Relaxed surfaces of Sr3Pd4In4 (I-43m)

Miller indices refer to the conventional cell with roughly a = 8.3 Å. A slab's termination, or an adsorbate's site, needn't be the most stable one. Unless it was free, the lattice is the bulk crystal's, which may come from another functional.

A (110) slab (8 In, 8 Pd and 6 Sr atoms), relaxed in RPBE with the first 16 atoms held:
22
Lattice="7.2938 0 0 -2.4313 6.8767 0 0 0 25.8195" pbc="T T F"
In 3.362 0.813 6.366
In -0.354 3.441 6.366
Sr 4.706 6.655 6.383
Pd 4.309 3.367 6.743
Pd 1.738 5.185 6.743
Pd 1.746 2.469 7.838
In 3.311 4.683 8.881
Sr 4.863 1.719 9.428
Sr 0 5.158 9.428
In 0.94 1.329 10.103
Pd 4.254 6.016 10.914
Pd 1.826 0 12.405
In 4.474 0 12.405
Pd -0.609 1.722 12.405
Sr 2.431 3.438 12.405
In -1.491 4.218 12.405
Pd 4.256 6.018 13.964
In 1.022 1.446 14.756
Sr 4.95 1.902 15.314
Sr 0.143 5.301 15.314
Pd 2.563 3.624 15.41
In 3.975 5.622 16.612

A (110) slab (8 In, 8 Pd and 6 Sr atoms), relaxed in RPBE with the first 13 atoms held:
22
Lattice="7.2938 0 0 -2.4313 6.8767 0 0 0 25.8195" pbc="T T F"
In 3.987 5.638 6.763
Pd 2.559 3.619 7.907
Sr 4.948 1.905 8.016
Sr 0.147 5.3 8.016
In 1.019 1.441 8.557
Pd 4.254 6.016 9.423
Pd 1.826 0 10.914
In 4.474 0 10.914
Pd -0.609 1.722 10.914
Sr 2.431 3.438 10.914
In -1.491 4.218 10.914
Pd 4.254 6.016 12.405
In 0.94 1.329 13.216
Sr 4.844 1.488 14.018
Sr -0.212 5.063 14.018
In 3.246 4.59 14.394
Pd 1.708 2.415 15.524
Pd 4.307 3.324 16.552
Pd 1.698 5.169 16.552
In 3.3 0.786 17.047
In -0.359 3.373 17.047
Sr 4.632 6.55 17.031

A (110) slab with H added as an adsorbate (1 H, 8 In, 8 Pd and 6 Sr atoms), relaxed in RPBE with the first 16 atoms held:
23
Lattice="7.2938 0 0 -2.4313 6.8767 0 0 0 25.8195" pbc="T T F"
In 3.362 0.813 6.366
In -0.354 3.441 6.366
Sr 4.706 6.655 6.383
Pd 4.309 3.367 6.743
Pd 1.738 5.185 6.743
Pd 1.746 2.469 7.838
In 3.311 4.683 8.881
Sr 4.863 1.719 9.428
Sr 0 5.158 9.428
In 0.94 1.329 10.103
Pd 4.254 6.016 10.914
Pd 1.826 0 12.405
In 4.474 0 12.405
Pd -0.609 1.722 12.405
Sr 2.431 3.438 12.405
In -1.491 4.218 12.405
Pd 4.251 6.055 13.839
In 0.983 1.236 14.699
Sr 4.884 1.778 15.441
Sr 0.088 4.989 15.416
In 3.685 4.995 16.208
Pd 2.111 2.855 16.441
H 5.474 3.942 16.516

A (110) slab with H added as an adsorbate (1 H, 8 In, 8 Pd and 6 Sr atoms), relaxed in RPBE with the first 16 atoms held:
23
Lattice="7.2938 0 0 -2.4313 6.8767 0 0 0 25.8195" pbc="T T F"
In 3.362 0.813 6.366
In -0.354 3.441 6.366
Sr 4.706 6.655 6.383
Pd 4.309 3.367 6.743
Pd 1.738 5.185 6.743
Pd 1.746 2.469 7.838
In 3.311 4.683 8.881
Sr 4.863 1.719 9.428
Sr 0 5.158 9.428
In 0.94 1.329 10.103
Pd 4.254 6.016 10.914
Pd 1.826 0 12.405
In 4.474 0 12.405
Pd -0.609 1.722 12.405
Sr 2.431 3.438 12.405
In -1.491 4.218 12.405
Pd 4.241 6.017 13.979
H 3.059 4.808 14.538
In 0.991 1.386 14.737
Sr 4.969 1.891 15.38
Sr 0.15 5.311 15.364
Pd 2.471 3.478 15.583
In 3.94 5.497 16.729

A (110) slab with H added as an adsorbate (1 H, 8 In, 8 Pd and 6 Sr atoms), relaxed in RPBE with the first 16 atoms held:
23
Lattice="7.2938 0 0 -2.4313 6.8767 0 0 0 25.8195" pbc="T T F"
In 3.362 0.813 6.366
In -0.354 3.441 6.366
Sr 4.706 6.655 6.383
Pd 4.309 3.367 6.743
Pd 1.738 5.185 6.743
Pd 1.746 2.469 7.838
In 3.311 4.683 8.881
Sr 4.863 1.719 9.428
Sr 0 5.158 9.428
In 0.94 1.329 10.103
Pd 4.254 6.016 10.914
Pd 1.826 0 12.405
In 4.474 0 12.405
Pd -0.609 1.722 12.405
Sr 2.431 3.438 12.405
In -1.491 4.218 12.405
Pd 4.32 6.124 14.006
In 0.945 1.687 14.944
Pd 2.713 3.926 15.232
Sr 4.811 1.878 15.334
Sr -0.027 5.163 15.376
H -0.439 2.817 16.07
In 3.89 5.891 16.679

A (110) slab with H added as an adsorbate (1 H, 8 In, 8 Pd and 6 Sr atoms), relaxed in RPBE with the first 13 atoms held:
23
Lattice="7.2938 0 0 -2.4313 6.8767 0 0 0 25.8195" pbc="T T F"
In 3.987 5.638 6.763
Pd 2.559 3.619 7.907
Sr 4.948 1.905 8.016
Sr 0.147 5.3 8.016
In 1.019 1.441 8.557
Pd 4.254 6.016 9.423
Pd 1.826 0 10.914
In 4.474 0 10.914
Pd -0.609 1.722 10.914
Sr 2.431 3.438 10.914
In -1.491 4.218 10.914
Pd 4.254 6.016 12.405
In 0.94 1.329 13.216
Sr 4.81 1.735 13.921
Sr 0.058 5.143 13.985
In 3.734 4.94 14.837
Pd 1.928 2.819 15.202
Pd 1.91 6.463 16.241
Pd 5.555 3.605 16.527
Sr 0.06 0.683 16.9
In 3.475 1.935 17.316
In 0.786 4.277 17.368
H 5.661 2.519 17.812

A (110) slab (8 In, 8 Pd and 6 Sr atoms), relaxed in RPBE with the first 16 atoms held:
22
Lattice="7.2938 0 0 -2.4313 6.8767 0 0 0 25.8195" pbc="T T F"
In 3.362 0.813 6.366
In -0.354 3.441 6.366
Sr 4.706 6.655 6.383
Pd 4.309 3.367 6.743
Pd 1.738 5.185 6.743
Pd 1.746 2.469 7.838
In 3.311 4.683 8.881
Sr 4.863 1.719 9.428
Sr 0 5.158 9.428
In 0.94 1.329 10.103
Pd 4.254 6.016 10.914
Pd 1.826 0 12.405
In 4.474 0 12.405
Pd -0.609 1.722 12.405
Sr 2.431 3.438 12.405
In -1.491 4.218 12.405
Pd 4.279 6.05 13.86
In 0.931 1.323 14.704
Sr 4.785 1.786 15.362
Sr 0.08 5.112 15.363
In 3.591 5.092 16.205
Pd 2.07 2.942 16.437
